Relaxed structures: P42/mmc PtS(100) on P63/mmc InSe(0001)

4 cells of PtS(100) on 6 of InSe(0001), with [010] along [1-100]; the film is strained by +0.3% and −1.4% in the plane and +0.9% along its normal. The learned potential PET-MAD placed the film on the substrate, for up to three pairs of terminations. DFT then relaxed up to 6 Å on each side of the interface, with the rest of the substrate held and the rest of the film rigid, and the same atoms of each slab alone.

The interface (36 In, 56 Pt, 56 S and 36 Se atoms), relaxed in r2SCAN+rVV10:
184
Lattice="0 6.9726 0 -12.0769 0 0 0 0 61.44" pbc="T T F"
Se -12.07 2.33 6.609
Se -8.045 2.33 6.609
Se -4.019 2.33 6.609
Se -10.058 5.816 6.609
Se -6.032 5.816 6.609
Se -2.006 5.816 6.609
In -10.058 1.17 7.879
In -6.033 1.17 7.879
In -2.007 1.17 7.879
In -12.071 4.656 7.879
In -8.045 4.656 7.879
In -4.02 4.656 7.879
In -10.064 1.162 10.677
In -6.038 1.162 10.677
In -2.013 1.162 10.677
In -8.051 4.648 10.677
In -4.026 4.648 10.677
In 0 4.648 10.677
Se -8.051 2.324 11.944
Se -4.026 2.324 11.944
Se 0 2.324 11.944
Se -10.064 5.81 11.944
Se -6.038 5.81 11.944
Se -2.013 5.81 11.944
Se -10.064 1.162 15.073
Se -6.038 1.162 15.073
Se -2.013 1.162 15.073
Se -8.051 4.648 15.073
Se -4.026 4.648 15.073
Se 0 4.648 15.073
In -8.051 2.324 16.341
In -4.026 2.324 16.341
In 0 2.324 16.341
In -10.064 5.81 16.341
In -6.038 5.81 16.341
In -2.013 5.81 16.341
In -8.051 2.324 19.132
In -4.026 2.324 19.132
In 0 2.324 19.132
In -10.064 5.81 19.132
In -6.038 5.81 19.132
In -2.013 5.81 19.132
Se -10.064 1.162 20.4
Se -6.038 1.162 20.4
Se -2.013 1.162 20.4
Se -8.051 4.648 20.4
Se -4.026 4.648 20.4
Se 0 4.648 20.4
Se -8.051 2.324 23.529
Se -4.026 2.324 23.529
Se 0 2.324 23.529
Se -10.064 5.81 23.529
Se -6.038 5.81 23.529
Se -2.013 5.81 23.529
In -4.028 4.663 24.715
In -10.066 1.16 24.834
In -6.057 1.15 24.768
In -2.002 1.16 24.776
In -0.001 4.649 24.83
In -8.041 4.65 24.839
In -4.05 4.8 27.436
In -6.267 1.06 27.524
In -1.942 1.173 27.55
In -10.098 1.126 27.655
In -12.007 4.593 27.665
In -8.049 4.603 27.688
Se -4.154 2.363 28.445
Se -2.074 5.835 28.842
Se -8.085 2.286 28.948
Se -0.037 2.298 28.954
Se -10.043 5.793 28.971
Se -5.918 5.835 28.967
Pt -3.837 5.819 30.713
Pt -3.674 2.396 30.813
S -11.388 2.364 32.338
S -8.328 2.364 32.345
S -11.393 5.854 32.278
S -8.316 5.853 32.339
Pt -6.787 0.624 32.415
S -5.307 2.367 32.436
Pt -6.792 4.106 32.425
S -5.324 5.849 32.423
S -2.323 5.85 32.436
Pt -0.846 0.62 32.459
Pt -0.841 4.112 32.465
S -2.299 2.368 32.566
Pt -9.877 5.853 34.034
Pt -9.87 2.362 34.066
Pt -3.851 2.361 34.217
Pt -3.839 5.852 34.157
S -11.382 2.361 35.835
S -11.38 5.848 35.821
S -8.409 5.848 35.842
Pt -6.89 0.616 35.886
Pt -0.822 0.618 35.875
S -8.401 2.362 35.858
S -5.397 2.361 35.918
S -2.327 2.361 35.931
Pt -6.89 4.107 35.884
Pt -0.823 4.105 35.871
S -5.376 5.848 35.89
S -2.331 5.848 35.907
Pt -9.903 2.361 37.621
Pt -3.865 2.361 37.621
Pt -9.903 5.847 37.621
Pt -3.865 5.847 37.621
Pt -6.883 0.615 39.375
Pt -0.845 0.615 39.375
S -11.409 2.36 39.374
S -8.398 2.36 39.376
S -5.37 2.36 39.374
S -2.36 2.36 39.376
Pt -6.883 4.102 39.375
Pt -0.845 4.102 39.375
S -11.409 5.846 39.374
S -8.398 5.846 39.376
S -5.37 5.846 39.374
S -2.36 5.846 39.376
Pt -9.903 2.361 41.129
Pt -3.865 2.361 41.129
Pt -9.903 5.847 41.129
Pt -3.865 5.847 41.129
Pt -6.883 0.615 42.883
Pt -0.845 0.615 42.883
S -11.409 2.36 42.882
S -8.398 2.36 42.884
S -5.37 2.36 42.882
S -2.36 2.36 42.884
Pt -6.883 4.102 42.883
Pt -0.845 4.102 42.883
S -11.409 5.846 42.882
S -8.398 5.846 42.884
S -5.37 5.846 42.882
S -2.36 5.846 42.884
Pt -9.903 2.361 44.637
Pt -3.865 2.361 44.637
Pt -9.903 5.847 44.637
Pt -3.865 5.847 44.637
Pt -6.883 0.615 46.391
Pt -0.845 0.615 46.391
S -11.409 2.36 46.39
S -8.398 2.36 46.392
S -5.37 2.36 46.39
S -2.36 2.36 46.392
Pt -6.883 4.102 46.391
Pt -0.845 4.102 46.391
S -11.409 5.846 46.39
S -8.398 5.846 46.392
S -5.37 5.846 46.39
S -2.36 5.846 46.392
Pt -9.903 2.361 48.145
Pt -3.865 2.361 48.145
Pt -9.903 5.847 48.145
Pt -3.865 5.847 48.145
Pt -6.875 0.617 49.877
Pt -0.859 0.614 49.875
S -11.428 2.358 49.857
S -8.383 2.361 49.863
S -5.362 2.36 49.906
S -2.373 2.358 49.912
Pt -6.875 4.103 49.877
Pt -0.859 4.1 49.875
S -11.428 5.844 49.857
S -8.383 5.847 49.863
S -5.362 5.846 49.906
S -2.373 5.844 49.912
Pt -9.909 2.359 51.589
Pt -9.909 5.845 51.589
Pt -3.872 2.362 51.685
Pt -3.872 5.848 51.685
Pt -6.875 0.621 53.286
Pt -0.876 0.614 53.288
S -11.482 2.356 53.268
S -8.347 2.365 53.277
Pt -6.875 4.107 53.286
Pt -0.876 4.1 53.288
S -11.482 5.843 53.268
S -8.347 5.851 53.277
S -5.366 2.364 53.439
S -2.387 2.356 53.446
S -5.366 5.85 53.439
S -2.387 5.842 53.446
Pt -9.92 2.34 54.85
Pt -9.92 5.826 54.85

The strained slab of P42/mmc PtS(100) alone (56 Pt and 56 S atoms), relaxed in r2SCAN+rVV10:
112
Lattice="0 6.9726 0 -12.0769 0 0 0 0 38.4" pbc="T T F"
Pt -3.876 5.928 7.21
Pt -3.876 1.665 7.357
S -11.432 5.849 8.627
S -8.397 5.847 8.627
S -11.446 2.362 8.65
S -8.384 2.361 8.651
Pt -6.863 4.108 8.695
Pt -0.89 4.109 8.695
Pt -6.865 0.621 8.819
Pt -0.889 0.622 8.819
S -5.403 2.362 8.814
S -2.349 2.364 8.814
S -5.423 5.837 8.827
S -2.33 5.838 8.827
Pt -9.915 2.389 10.377
Pt -9.915 5.827 10.368
Pt -3.876 2.407 10.52
Pt -3.877 5.803 10.506
Pt -6.91 0.62 12.191
Pt -0.843 0.621 12.191
S -11.402 2.366 12.169
S -8.429 2.365 12.169
S -5.405 2.367 12.239
S -2.348 2.368 12.24
Pt -6.912 4.106 12.227
Pt -0.841 4.106 12.227
S -11.4 5.848 12.163
S -8.43 5.847 12.164
S -5.405 5.845 12.238
S -2.349 5.845 12.238
Pt -9.915 2.363 13.948
Pt -3.877 2.363 13.948
Pt -9.915 5.849 13.948
Pt -3.877 5.849 13.948
Pt -6.896 0.618 15.703
Pt -0.857 0.618 15.703
S -11.421 2.363 15.702
S -8.411 2.362 15.703
S -5.383 2.363 15.702
S -2.372 2.362 15.703
Pt -6.896 4.104 15.703
Pt -0.857 4.104 15.703
S -11.421 5.849 15.702
S -8.411 5.849 15.703
S -5.383 5.849 15.702
S -2.372 5.849 15.703
Pt -9.915 2.363 17.456
Pt -3.877 2.363 17.456
Pt -9.915 5.849 17.456
Pt -3.877 5.849 17.456
Pt -6.896 0.618 19.211
Pt -0.857 0.618 19.211
S -11.421 2.363 19.21
S -8.411 2.362 19.211
S -5.383 2.363 19.21
S -2.372 2.362 19.211
Pt -6.896 4.104 19.211
Pt -0.857 4.104 19.211
S -11.421 5.849 19.21
S -8.411 5.849 19.211
S -5.383 5.849 19.21
S -2.372 5.849 19.211
Pt -9.915 2.363 20.965
Pt -3.877 2.363 20.965
Pt -9.915 5.849 20.965
Pt -3.877 5.849 20.965
Pt -6.896 0.618 22.719
Pt -0.857 0.618 22.719
S -11.421 2.363 22.718
S -8.411 2.362 22.719
S -5.383 2.363 22.718
S -2.372 2.362 22.719
Pt -6.896 4.104 22.719
Pt -0.857 4.104 22.719
S -11.421 5.849 22.718
S -8.411 5.849 22.719
S -5.383 5.849 22.718
S -2.372 5.849 22.719
Pt -9.915 2.363 24.473
Pt -3.877 2.363 24.473
Pt -9.915 5.849 24.473
Pt -3.877 5.849 24.473
Pt -6.887 0.619 26.204
Pt -0.872 0.617 26.203
S -11.441 2.36 26.185
S -8.395 2.363 26.19
S -5.375 2.363 26.234
S -2.385 2.361 26.24
Pt -6.887 4.106 26.204
Pt -0.872 4.103 26.203
S -11.441 5.847 26.185
S -8.395 5.85 26.19
S -5.375 5.849 26.234
S -2.385 5.847 26.24
Pt -9.922 2.361 27.917
Pt -9.922 5.848 27.917
Pt -3.884 2.364 28.013
Pt -3.884 5.851 28.013
Pt -6.888 0.623 29.614
Pt -0.888 0.616 29.615
S -11.495 2.359 29.596
S -8.36 2.367 29.605
Pt -6.888 4.11 29.614
Pt -0.888 4.103 29.615
S -11.495 5.845 29.596
S -8.36 5.854 29.605
S -5.378 2.366 29.767
S -2.399 2.358 29.774
S -2.399 5.845 29.774
S -5.378 5.852 29.767
Pt -9.932 2.342 31.178
Pt -9.932 5.829 31.178

The interface (36 In, 56 Pt, 56 S and 36 Se atoms), relaxed in r2SCAN+rVV10:
184
Lattice="0 6.9726 0 -12.0769 0 0 0 0 64" pbc="T T F"
Se -12.07 2.33 7.12
Se -8.045 2.33 7.12
Se -4.019 2.33 7.12
Se -10.058 5.816 7.12
Se -6.032 5.816 7.12
Se -2.006 5.816 7.12
In -10.058 1.17 8.39
In -6.033 1.17 8.39
In -2.007 1.17 8.39
In -12.071 4.656 8.39
In -8.045 4.656 8.39
In -4.02 4.656 8.39
In -10.064 1.162 11.188
In -6.038 1.162 11.188
In -2.013 1.162 11.188
In -8.051 4.648 11.188
In -4.026 4.648 11.188
In 0 4.648 11.188
Se -8.051 2.324 12.455
Se -4.026 2.324 12.455
Se 0 2.324 12.455
Se -10.064 5.81 12.455
Se -6.038 5.81 12.455
Se -2.013 5.81 12.455
Se -10.064 1.162 15.584
Se -6.038 1.162 15.584
Se -2.013 1.162 15.584
Se -8.051 4.648 15.584
Se -4.026 4.648 15.584
Se 0 4.648 15.584
In -8.051 2.324 16.852
In -4.026 2.324 16.852
In 0 2.324 16.852
In -10.064 5.81 16.852
In -6.038 5.81 16.852
In -2.013 5.81 16.852
In -8.051 2.324 19.643
In -4.026 2.324 19.643
In 0 2.324 19.643
In -10.064 5.81 19.643
In -6.038 5.81 19.643
In -2.013 5.81 19.643
Se -10.064 1.162 20.91
Se -6.038 1.162 20.91
Se -2.013 1.162 20.91
Se -8.051 4.648 20.91
Se -4.026 4.648 20.91
Se 0 4.648 20.91
Se -8.051 2.324 24.04
Se -4.026 2.324 24.04
Se 0 2.324 24.04
Se -10.064 5.81 24.04
Se -6.038 5.81 24.04
Se -2.013 5.81 24.04
In -10.063 1.162 25.308
In -6.041 1.161 25.303
In -2.01 1.165 25.296
In -12.074 4.648 25.303
In -8.052 4.649 25.309
In -4.029 4.651 25.297
In -10.062 1.162 28.102
In -6.05 1.155 28.09
In -1.997 1.174 28.073
In -12.067 4.644 28.09
In -8.054 4.653 28.106
In -4.048 4.659 28.075
Se -4.024 2.328 29.313
Se -2.021 5.814 29.312
Se -12.071 2.327 29.366
Se -8.05 2.324 29.379
Se -10.069 5.811 29.382
Se -6.044 5.814 29.378
S -4.295 0.604 32.531
S -1.253 0.61 32.532
S -4.294 4.097 32.531
S -1.254 4.091 32.531
Pt -2.775 2.35 32.682
Pt -2.773 5.837 32.684
Pt -11.883 0.616 34.228
Pt -5.742 0.598 34.227
Pt -11.884 4.092 34.228
Pt -5.742 4.109 34.227
Pt -2.777 2.355 35.744
Pt -2.772 5.842 35.741
S -10.308 0.618 35.933
S -7.318 0.608 35.931
S -4.288 0.61 35.902
S -1.262 0.615 35.902
S -10.308 4.095 35.932
S -7.318 4.105 35.931
S -4.287 4.101 35.902
S -1.263 4.097 35.902
Pt -8.807 2.357 36.019
Pt -8.819 5.842 36.022
Pt -11.838 0.615 37.658
Pt -5.79 0.616 37.658
Pt -11.838 4.101 37.658
Pt -5.789 4.099 37.658
S -10.329 0.616 39.413
S -7.3 0.616 39.412
S -4.29 0.616 39.413
S -1.262 0.616 39.412
Pt -8.813 2.358 39.413
Pt -2.775 2.358 39.413
S -10.329 4.102 39.413
S -7.3 4.102 39.412
S -4.29 4.102 39.413
S -1.262 4.102 39.412
Pt -8.813 5.844 39.413
Pt -2.775 5.844 39.413
Pt -11.833 0.616 41.167
Pt -5.795 0.616 41.167
Pt -11.833 4.103 41.167
Pt -5.795 4.103 41.167
S -10.329 0.616 42.921
S -7.3 0.616 42.92
S -4.29 0.616 42.921
S -1.262 0.616 42.92
Pt -8.813 2.358 42.921
Pt -2.775 2.358 42.921
S -10.329 4.102 42.921
S -7.3 4.102 42.92
S -4.29 4.102 42.921
S -1.262 4.102 42.92
Pt -8.813 5.844 42.921
Pt -2.775 5.844 42.921
Pt -11.833 0.616 44.675
Pt -5.795 0.616 44.675
Pt -11.833 4.103 44.675
Pt -5.795 4.103 44.675
S -10.329 0.616 46.429
S -7.3 0.616 46.428
S -4.29 0.616 46.429
S -1.262 0.616 46.428
Pt -8.813 2.358 46.429
Pt -2.775 2.358 46.429
S -10.329 4.102 46.429
S -7.3 4.102 46.428
S -4.29 4.102 46.429
S -1.262 4.102 46.428
Pt -8.813 5.844 46.429
Pt -2.775 5.844 46.429
Pt -11.833 0.616 48.183
Pt -5.795 0.616 48.183
Pt -11.833 4.103 48.183
Pt -5.795 4.103 48.183
S -10.329 0.616 49.938
S -7.3 0.616 49.936
S -4.29 0.616 49.938
S -1.262 0.616 49.936
Pt -8.813 2.358 49.937
Pt -2.775 2.358 49.937
S -10.329 4.102 49.938
S -7.3 4.102 49.936
S -4.29 4.102 49.938
S -1.262 4.102 49.936
Pt -8.813 5.844 49.937
Pt -2.775 5.844 49.937
Pt -11.839 0.616 51.682
Pt -5.794 0.617 51.683
Pt -11.839 4.103 51.682
Pt -5.794 4.103 51.683
S -10.323 0.618 53.414
S -7.314 0.618 53.41
S -4.288 0.615 53.448
S -1.278 0.615 53.441
Pt -2.784 2.357 53.412
S -10.323 4.104 53.414
S -7.314 4.104 53.41
S -4.288 4.101 53.448
S -1.278 4.101 53.441
Pt -2.784 5.844 53.412
Pt -8.818 2.36 53.454
Pt -8.818 5.847 53.454
Pt -11.758 0.618 55.134
Pt -5.886 0.618 55.139
Pt -11.758 4.104 55.134
Pt -5.886 4.104 55.139
Pt -8.827 2.365 56.809
Pt -8.827 5.851 56.809
S -10.348 0.621 56.889
S -7.307 0.622 56.885
S -10.348 4.107 56.889
S -7.307 4.109 56.885

The strained slab of P42/mmc PtS(100) alone (56 Pt and 56 S atoms), relaxed in r2SCAN+rVV10:
112
Lattice="0 6.9726 0 -12.0769 0 0 0 0 38.4" pbc="T T F"
S -4.291 0.625 7.043
S -1.256 0.625 7.043
S -4.291 4.112 7.043
S -1.256 4.112 7.043
Pt -2.773 2.369 7.193
Pt -2.773 5.855 7.193
Pt -11.891 0.624 8.747
Pt -5.732 0.625 8.747
Pt -11.891 4.111 8.747
Pt -5.732 4.111 8.747
Pt -2.773 2.368 10.275
Pt -2.773 5.854 10.275
S -4.287 0.625 10.425
S -1.259 0.625 10.426
S -4.287 4.111 10.425
S -1.259 4.111 10.426
S -10.306 0.625 10.454
S -7.315 0.625 10.455
Pt -8.811 2.368 10.537
S -10.306 4.111 10.454
S -7.315 4.111 10.455
Pt -8.811 5.854 10.537
Pt -11.837 0.624 12.182
Pt -5.785 0.624 12.182
Pt -11.837 4.11 12.182
Pt -5.785 4.11 12.182
S -10.325 0.623 13.938
S -7.297 0.623 13.937
S -4.286 0.623 13.938
S -1.258 0.623 13.937
Pt -8.81 2.365 13.938
Pt -2.771 2.365 13.938
S -10.325 4.109 13.938
S -7.297 4.109 13.937
S -4.286 4.109 13.938
S -1.258 4.109 13.937
Pt -8.81 5.851 13.938
Pt -2.771 5.851 13.938
Pt -11.83 0.623 15.692
Pt -5.791 0.623 15.692
Pt -11.83 4.11 15.692
Pt -5.791 4.11 15.692
S -10.325 0.623 17.447
S -7.297 0.623 17.445
S -4.286 0.623 17.447
S -1.258 0.623 17.445
Pt -8.81 2.365 17.446
Pt -2.771 2.365 17.446
S -10.325 4.109 17.447
S -7.297 4.109 17.445
S -4.286 4.109 17.447
S -1.258 4.109 17.445
Pt -8.81 5.851 17.446
Pt -2.771 5.851 17.446
Pt -11.83 0.623 19.2
Pt -5.791 0.623 19.2
Pt -11.83 4.11 19.2
Pt -5.791 4.11 19.2
S -10.325 0.623 20.955
S -7.297 0.623 20.953
S -4.286 0.623 20.955
S -1.258 0.623 20.953
Pt -8.81 2.365 20.954
Pt -2.771 2.365 20.954
S -10.325 4.109 20.955
S -7.297 4.109 20.953
S -4.286 4.109 20.955
S -1.258 4.109 20.953
Pt -8.81 5.851 20.954
Pt -2.771 5.851 20.954
Pt -11.83 0.623 22.708
Pt -5.791 0.623 22.708
Pt -11.83 4.11 22.708
Pt -5.791 4.11 22.708
S -10.325 0.623 24.463
S -7.297 0.623 24.461
S -4.286 0.623 24.463
S -1.258 0.623 24.461
Pt -8.81 2.365 24.462
Pt -2.771 2.365 24.462
S -10.325 4.109 24.463
S -7.297 4.109 24.461
S -4.286 4.109 24.463
S -1.258 4.109 24.461
Pt -8.81 5.851 24.462
Pt -2.771 5.851 24.462
Pt -11.836 0.623 26.207
Pt -5.791 0.624 26.208
Pt -11.836 4.11 26.207
Pt -5.791 4.11 26.208
S -10.319 0.625 27.939
S -7.31 0.625 27.936
Pt -2.78 2.364 27.937
S -10.319 4.111 27.939
S -7.31 4.111 27.936
Pt -2.78 5.851 27.937
S -4.285 0.622 27.973
S -1.274 0.622 27.966
Pt -8.814 2.368 27.979
S -4.285 4.109 27.973
S -1.274 4.108 27.966
Pt -8.814 5.854 27.979
Pt -11.755 0.625 29.659
Pt -5.883 0.625 29.664
Pt -11.755 4.111 29.659
Pt -5.883 4.111 29.664
Pt -8.824 2.372 31.335
Pt -8.824 5.859 31.335
S -10.345 0.628 31.414
S -7.303 0.629 31.41
S -10.345 4.114 31.414
S -7.303 4.116 31.41
